Relaxed surfaces of HfB (Pnma)

Miller indices refer to the conventional cell with roughly a = 6.5 Å, b = 3.2 Å, c = 4.9 Å. A slab's termination, or an adsorbate's site, needn't be the most stable one. Unless it was free, the lattice is the bulk crystal's, which may come from another functional.

A (101) slab (12 B and 12 Hf atoms), relaxed in RPBE with the first 11 atoms held:
24
Lattice="3.2426 0 0 0 8.2469 0 0 0 25.9042" pbc="T T F"
Hf 2.432 0.133 6.313
Hf 0.811 5.799 6.714
Hf 0.811 2.462 7.642
B 2.432 4.393 8.014
B 0.811 8.204 8.19
B 2.432 0.82 8.694
B 0.811 4.652 8.923
Hf 2.432 6.575 9.215
Hf 2.432 3.189 10.218
Hf 0.811 0.567 10.631
Hf 0.811 5.446 11.629
B 2.432 7.397 11.951
B 0.811 2.937 12.125
B 2.432 3.783 12.629
B 0.811 7.634 12.889
Hf 2.432 1.305 13.238
Hf 2.432 6.215 14.162
Hf 0.811 3.623 14.543
Hf 0.811 0.322 15.827
B 2.432 2.256 16.079
B 0.811 6.091 16.225
B 2.432 6.835 16.444
B 0.811 2.662 16.748
Hf 2.432 4.399 17.124

A (101) slab (12 B and 12 Hf atoms), relaxed in RPBE with the first 13 atoms held:
24
Lattice="3.2426 0 0 0 8.2469 0 0 0 25.9042" pbc="T T F"
Hf 2.432 4.416 6.276
B 0.811 2.665 6.633
B 2.432 6.845 6.973
B 0.811 6.103 7.184
B 2.432 2.256 7.282
Hf 0.811 0.332 7.605
Hf 0.811 3.613 8.845
Hf 2.432 6.212 9.25
Hf 2.432 1.31 10.218
B 0.811 7.63 10.511
B 2.432 3.81 10.741
B 0.811 2.946 11.252
B 2.432 7.373 11.482
Hf 0.811 5.443 11.772
Hf 0.811 0.574 12.769
Hf 2.432 3.179 13.19
Hf 2.432 6.574 14.185
B 0.811 4.65 14.478
B 2.432 0.819 14.707
B 0.811 8.204 15.21
B 2.432 4.392 15.389
Hf 0.811 2.461 15.762
Hf 0.811 5.798 16.687
Hf 2.432 0.13 17.088

A (101) slab with O added as an adsorbate (24 B, 24 Hf and 1 O atoms), relaxed in RPBE with the first 26 atoms held:
49
Lattice="6.4853 0 0 0 8.2469 0 0 0 25.9042" pbc="T T F"
Hf 2.432 4.416 6.276
Hf 5.675 4.416 6.276
B 0.811 2.665 6.633
B 4.053 2.665 6.633
B 2.432 6.845 6.973
B 5.675 6.845 6.973
B 0.811 6.103 7.184
B 4.053 6.103 7.184
B 2.432 2.256 7.282
B 5.675 2.256 7.282
Hf 0.811 0.332 7.605
Hf 4.053 0.332 7.605
Hf 0.811 3.613 8.845
Hf 4.053 3.613 8.845
Hf 2.432 6.212 9.25
Hf 5.675 6.212 9.25
Hf 2.432 1.31 10.218
Hf 5.675 1.31 10.218
B 0.811 7.63 10.511
B 4.053 7.63 10.511
B 2.432 3.81 10.741
B 5.675 3.81 10.741
B 0.811 2.946 11.252
B 4.053 2.946 11.252
B 2.432 7.373 11.482
B 5.675 7.373 11.482
Hf 0.811 5.444 11.778
Hf 4.053 5.445 11.778
Hf 0.811 0.571 12.776
Hf 4.053 0.573 12.773
Hf 2.431 3.176 13.186
Hf 5.676 3.176 13.186
Hf 2.425 6.577 14.199
Hf 5.682 6.577 14.199
B 0.811 4.636 14.484
B 4.053 4.642 14.475
B 2.442 0.829 14.707
B 5.664 0.829 14.707
B 0.811 8.227 15.173
B 4.053 8.234 15.21
B 2.424 4.371 15.393
B 5.683 4.371 15.393
Hf 0.811 2.451 15.749
Hf 4.053 2.47 15.776
Hf 4.053 5.762 16.649
Hf 0.811 5.761 16.707
Hf 2.405 0.074 17.119
Hf 5.702 0.074 17.119
O 0.811 7.475 18.125

A (101) slab with O added as an adsorbate (24 B, 24 Hf and 1 O atoms), relaxed in RPBE with the first 26 atoms held:
49
Lattice="6.4853 0 0 0 8.2469 0 0 0 25.9042" pbc="T T F"
Hf 2.432 4.416 6.276
Hf 5.675 4.416 6.276
B 0.811 2.665 6.633
B 4.053 2.665 6.633
B 2.432 6.845 6.973
B 5.675 6.845 6.973
B 0.811 6.103 7.184
B 4.053 6.103 7.184
B 2.432 2.256 7.282
B 5.675 2.256 7.282
Hf 0.811 0.332 7.605
Hf 4.053 0.332 7.605
Hf 0.811 3.613 8.845
Hf 4.053 3.613 8.845
Hf 2.432 6.212 9.25
Hf 5.675 6.212 9.25
Hf 2.432 1.31 10.218
Hf 5.675 1.31 10.218
B 0.811 7.63 10.511
B 4.053 7.63 10.511
B 2.432 3.81 10.741
B 5.675 3.81 10.741
B 0.811 2.946 11.252
B 4.053 2.946 11.252
B 2.432 7.373 11.482
B 5.675 7.373 11.482
Hf 0.809 5.446 11.768
Hf 4.055 5.446 11.768
Hf 0.809 0.575 12.767
Hf 4.055 0.575 12.767
Hf 2.432 3.176 13.193
Hf 5.675 3.186 13.195
Hf 2.432 6.584 14.177
Hf 5.675 6.584 14.159
B 0.818 4.658 14.457
B 4.046 4.658 14.457
B 2.432 0.834 14.703
B 5.675 0.843 14.71
B 0.809 8.209 15.216
B 4.055 8.209 15.216
B 2.432 4.402 15.364
B 5.675 4.408 15.376
Hf 0.81 2.481 15.772
Hf 4.054 2.481 15.772
Hf 0.777 5.779 16.717
Hf 4.087 5.779 16.717
Hf 2.432 0.154 17.048
Hf 5.675 0.13 17.101
O 5.675 6.437 17.947

A (102) slab (16 B and 16 Hf atoms), relaxed in RPBE with the first 12 atoms held:
32
Lattice="3.2426 0 0 0 14.0645 0 0 0 24.0112" pbc="T T F"
Hf 2.432 0.879 10.365
Hf 2.432 4.392 10.357
B 2.432 6.938 10.56
B 2.432 10.565 10.855
B 0.811 10.537 11.858
B 0.811 0.1 12.153
Hf 0.811 6.159 12.348
Hf 0.811 2.646 12.356
Hf 2.432 8.791 12.692
Hf 2.432 12.304 12.684
B 2.432 0.785 12.887
B 2.432 4.413 13.181
Hf 0.811 4.368 7.739
B 0.811 12.384 7.724
Hf 0.811 0.857 7.781
Hf 2.432 10.6 7.929
Hf 2.432 7.018 8.073
B 2.432 13.053 8.201
B 2.432 2.617 8.558
B 0.811 2.636 9.517
B 0.811 6.263 9.805
Hf 0.811 8.819 10.007
Hf 0.811 12.314 10.094
B 0.811 4.382 14.11
B 0.811 7.806 14.38
B 0.811 11.912 14.603
Hf 0.811 0.159 14.68
Hf 2.432 2.75 15.021
Hf 2.432 6.016 15.012
B 2.432 8.345 15.036
B 2.432 11.72 15.108
Hf 0.811 9.876 15.661

A (102) slab (16 B and 16 Hf atoms), relaxed in RPBE with the first 16 atoms held:
32
Lattice="3.2426 0 0 0 14.0645 0 0 0 24.0112" pbc="T T F"
Hf 0.811 0.857 6.531
Hf 0.811 4.368 6.489
B 0.811 12.384 6.474
Hf 2.432 10.6 6.679
Hf 2.432 7.018 6.823
B 2.432 13.053 6.951
B 2.432 2.617 7.308
B 0.811 2.636 8.267
B 0.811 6.263 8.555
Hf 0.811 8.819 8.757
Hf 0.811 12.314 8.844
Hf 2.432 0.879 9.115
Hf 2.432 4.392 9.107
B 2.432 6.938 9.31
B 2.432 10.565 9.605
B 0.811 10.537 10.608
B 0.811 0.105 10.957
Hf 0.811 2.646 11.118
Hf 0.811 6.153 11.064
Hf 2.432 8.762 11.37
B 2.432 0.759 11.61
Hf 2.432 12.27 11.57
B 2.432 4.414 11.89
B 0.811 4.425 12.804
B 0.811 7.797 13.064
Hf 0.811 0.398 13.443
Hf 2.432 6.042 13.736
B 2.432 8.389 13.7
Hf 0.811 10.046 13.812
Hf 2.432 2.971 13.9
B 0.811 12.293 13.879
B 2.432 12.275 14.055

A (102) slab (16 B and 16 Hf atoms), relaxed in RPBE with the first 16 atoms held:
32
Lattice="3.2426 0 0 0 14.0645 0 0 0 24.0112" pbc="T T F"
Hf 0.811 9.876 7.1
Hf 2.432 2.75 7.741
Hf 2.432 6.016 7.749
B 2.432 8.345 7.725
B 2.432 11.72 7.653
Hf 0.811 0.159 8.081
B 0.811 11.912 8.159
B 0.811 7.806 8.381
B 0.811 4.382 8.651
B 2.432 4.413 9.58
B 2.432 0.785 9.875
Hf 2.432 8.791 10.07
Hf 2.432 12.304 10.078
Hf 0.811 2.646 10.405
Hf 0.811 6.159 10.413
B 0.811 0.1 10.608
B 0.811 10.54 11.078
B 2.432 10.583 11.97
B 2.432 6.918 12.217
Hf 2.432 0.89 12.394
Hf 2.432 4.392 12.445
Hf 0.811 12.343 12.714
Hf 0.811 8.802 12.798
B 0.811 6.255 12.97
B 0.811 2.636 13.265
B 2.432 2.607 14.222
B 2.432 13.051 14.623
Hf 2.432 7.003 14.712
Hf 2.432 10.6 14.863
Hf 0.811 0.859 14.997
Hf 0.811 4.358 15.051
B 0.811 12.384 15.082

A (102) slab with O added as an adsorbate (32 B, 32 Hf and 1 O atoms), relaxed in RPBE with the first 32 atoms held:
65
Lattice="6.4853 0 0 0 14.0645 0 0 0 24.0112" pbc="T T F"
Hf 0.811 9.876 7.1
Hf 4.053 9.876 7.1
Hf 2.432 2.75 7.741
Hf 5.675 2.75 7.741
Hf 2.432 6.016 7.749
Hf 5.675 6.016 7.749
B 2.432 8.345 7.725
B 5.675 8.345 7.725
B 2.432 11.72 7.653
B 5.675 11.72 7.653
Hf 0.811 0.159 8.081
Hf 4.053 0.159 8.081
B 0.811 11.912 8.159
B 4.053 11.912 8.159
B 0.811 7.806 8.381
B 4.053 7.806 8.381
B 0.811 4.382 8.651
B 4.053 4.382 8.651
B 2.432 4.413 9.58
B 5.675 4.413 9.58
B 2.432 0.785 9.875
B 5.675 0.785 9.875
Hf 2.432 8.791 10.07
Hf 5.675 8.791 10.07
Hf 2.432 12.304 10.078
Hf 5.675 12.304 10.078
Hf 0.811 2.646 10.405
Hf 4.053 2.646 10.405
Hf 0.811 6.159 10.413
Hf 4.053 6.159 10.413
B 0.811 0.1 10.608
B 4.053 0.1 10.608
B 0.811 10.534 11.07
B 4.053 10.543 11.067
B 2.432 10.58 11.959
B 5.674 10.58 11.959
B 2.438 6.937 12.211
B 5.669 6.937 12.211
Hf 2.432 0.872 12.396
Hf 5.674 0.872 12.396
Hf 2.426 4.408 12.476
Hf 5.681 4.408 12.476
Hf 0.811 12.33 12.708
Hf 4.053 12.331 12.709
Hf 0.811 8.802 12.802
Hf 4.053 8.805 12.773
B 0.811 6.284 12.899
B 4.053 6.278 12.958
B 0.811 2.613 13.274
B 4.053 2.616 13.262
B 2.43 2.576 14.233
B 5.676 2.576 14.233
B 2.432 13.03 14.611
B 5.674 13.03 14.611
Hf 2.408 6.995 14.759
Hf 5.698 6.995 14.759
Hf 2.433 10.582 14.866
Hf 5.674 10.582 14.866
Hf 0.811 0.819 14.994
Hf 4.053 0.838 14.999
Hf 4.053 4.315 15.016
Hf 0.811 4.326 15.095
B 0.811 12.357 15.072
B 4.053 12.354 15.075
O 0.811 6.265 15.904

A (102) slab with O added as an adsorbate (32 B, 32 Hf and 1 O atoms), relaxed in RPBE with the first 32 atoms held:
65
Lattice="6.4853 0 0 0 14.0645 0 0 0 24.0112" pbc="T T F"
Hf 0.811 0.857 6.531
Hf 4.053 0.857 6.531
Hf 0.811 4.368 6.489
Hf 4.053 4.368 6.489
B 0.811 12.384 6.474
B 4.053 12.384 6.474
Hf 2.432 10.6 6.679
Hf 5.675 10.6 6.679
Hf 2.432 7.018 6.823
Hf 5.675 7.018 6.823
B 2.432 13.053 6.951
B 5.675 13.053 6.951
B 2.432 2.617 7.308
B 5.675 2.617 7.308
B 0.811 2.636 8.267
B 4.053 2.636 8.267
B 0.811 6.263 8.555
B 4.053 6.263 8.555
Hf 0.811 8.819 8.757
Hf 4.053 8.819 8.757
Hf 0.811 12.314 8.844
Hf 4.053 12.314 8.844
Hf 2.432 0.879 9.115
Hf 5.675 0.879 9.115
Hf 2.432 4.392 9.107
Hf 5.675 4.392 9.107
B 2.432 6.938 9.31
B 5.675 6.938 9.31
B 2.432 10.565 9.605
B 5.675 10.565 9.605
B 0.811 10.537 10.608
B 4.053 10.537 10.608
B 0.811 0.093 10.975
B 4.053 0.095 10.956
Hf 0.811 2.643 11.104
Hf 4.053 2.63 11.12
Hf 0.811 6.146 11.08
Hf 4.053 6.157 11.072
Hf 2.435 8.752 11.328
Hf 5.671 8.752 11.328
Hf 2.432 12.274 11.541
Hf 5.675 12.274 11.541
B 2.421 0.77 11.634
B 5.686 0.77 11.634
B 2.443 4.412 11.902
B 5.663 4.412 11.902
B 4.053 4.426 12.817
B 0.811 4.429 12.869
B 0.811 7.87 13.15
B 4.053 7.868 13.115
Hf 4.053 0.202 13.418
Hf 0.811 0.236 13.506
Hf 0.811 10.265 13.596
Hf 4.053 10.26 13.608
Hf 2.441 6.097 13.701
Hf 5.666 6.097 13.701
B 2.426 8.518 13.668
B 5.681 8.518 13.668
Hf 2.412 2.843 13.839
Hf 5.695 2.843 13.839
B 2.435 12.311 14.239
B 5.671 12.311 14.239
B 0.811 12.314 14.608
B 4.053 12.323 14.618
O 0.811 1.909 14.798

A (102) slab with O added as an adsorbate (32 B, 32 Hf and 1 O atoms), relaxed in RPBE with the first 32 atoms held:
65
Lattice="6.4853 0 0 0 14.0645 0 0 0 24.0112" pbc="T T F"
Hf 0.811 9.876 7.1
Hf 4.053 9.876 7.1
Hf 2.432 2.75 7.741
Hf 5.675 2.75 7.741
Hf 2.432 6.016 7.749
Hf 5.675 6.016 7.749
B 2.432 8.345 7.725
B 5.675 8.345 7.725
B 2.432 11.72 7.653
B 5.675 11.72 7.653
Hf 0.811 0.159 8.081
Hf 4.053 0.159 8.081
B 0.811 11.912 8.159
B 4.053 11.912 8.159
B 0.811 7.806 8.381
B 4.053 7.806 8.381
B 0.811 4.382 8.651
B 4.053 4.382 8.651
B 2.432 4.413 9.58
B 5.675 4.413 9.58
B 2.432 0.785 9.875
B 5.675 0.785 9.875
Hf 2.432 8.791 10.07
Hf 5.675 8.791 10.07
Hf 2.432 12.304 10.078
Hf 5.675 12.304 10.078
Hf 0.811 2.646 10.405
Hf 4.053 2.646 10.405
Hf 0.811 6.159 10.413
Hf 4.053 6.159 10.413
B 0.811 0.1 10.608
B 4.053 0.1 10.608
B 0.81 10.541 11.07
B 4.054 10.541 11.07
B 2.432 10.587 11.959
B 5.675 10.585 11.965
B 2.432 6.919 12.218
B 5.675 6.924 12.221
Hf 2.432 0.887 12.399
Hf 5.675 0.894 12.398
Hf 2.432 4.393 12.437
Hf 5.675 4.382 12.414
Hf 0.814 12.339 12.714
Hf 4.05 12.339 12.714
Hf 0.816 8.81 12.795
Hf 4.048 8.81 12.795
B 0.795 6.249 12.985
B 4.069 6.249 12.985
B 0.82 2.633 13.252
B 4.044 2.633 13.252
B 2.432 2.607 14.201
B 5.675 2.606 14.224
B 2.432 13.048 14.618
B 5.675 13.044 14.634
Hf 2.432 7.026 14.663
Hf 5.675 7.008 14.746
Hf 2.432 10.6 14.875
Hf 5.675 10.594 14.868
Hf 0.813 0.857 14.991
Hf 4.051 0.857 14.991
Hf 0.778 4.365 15.077
Hf 4.086 4.365 15.077
B 0.807 12.377 15.082
B 4.057 12.376 15.082
O 5.675 5.333 16.061

A (102) slab (32 B and 32 Hf atoms), relaxed in RPBE with the first 32 atoms held:
64
Lattice="6.4853 0 0 0 14.0645 0 0 0 24.0112" pbc="T T F"
Hf 0.811 0.857 6.531
Hf 4.053 0.857 6.531
Hf 0.811 4.368 6.489
Hf 4.053 4.368 6.489
B 0.811 12.384 6.474
B 4.053 12.384 6.474
Hf 2.432 10.6 6.679
Hf 5.675 10.6 6.679
Hf 2.432 7.018 6.823
Hf 5.675 7.018 6.823
B 2.432 13.053 6.951
B 5.675 13.053 6.951
B 2.432 2.617 7.308
B 5.675 2.617 7.308
B 0.811 2.636 8.267
B 4.053 2.636 8.267
B 0.811 6.263 8.555
B 4.053 6.263 8.555
Hf 0.811 8.819 8.757
Hf 4.053 8.819 8.757
Hf 0.811 12.314 8.844
Hf 4.053 12.314 8.844
Hf 2.432 0.879 9.115
Hf 5.675 0.879 9.115
Hf 2.432 4.392 9.107
Hf 5.675 4.392 9.107
B 2.432 6.938 9.31
B 5.675 6.938 9.31
B 2.432 10.565 9.605
B 5.675 10.565 9.605
B 0.811 10.537 10.608
B 4.053 10.537 10.608
B 0.811 0.093 10.949
B 4.053 0.094 10.949
Hf 0.811 2.635 11.138
Hf 4.053 2.636 11.137
Hf 0.811 6.155 11.077
Hf 4.053 6.155 11.077
Hf 2.433 8.754 11.333
Hf 5.673 8.754 11.333
Hf 2.432 12.281 11.543
Hf 5.674 12.281 11.543
B 2.432 0.763 11.619
B 5.675 0.763 11.619
B 2.432 4.41 11.903
B 5.675 4.41 11.903
B 0.811 4.433 12.849
B 4.053 4.433 12.848
B 0.811 7.87 13.135
B 4.053 7.869 13.134
Hf 0.811 0.235 13.445
Hf 4.053 0.236 13.445
Hf 0.811 10.26 13.607
Hf 4.053 10.258 13.61
Hf 2.433 6.092 13.708
Hf 5.674 6.092 13.708
B 2.432 8.512 13.676
B 5.675 8.512 13.676
Hf 2.432 2.855 13.81
Hf 5.674 2.855 13.81
B 2.432 12.316 14.252
B 5.675 12.316 14.252
B 0.811 12.334 14.604
B 4.053 12.334 14.601
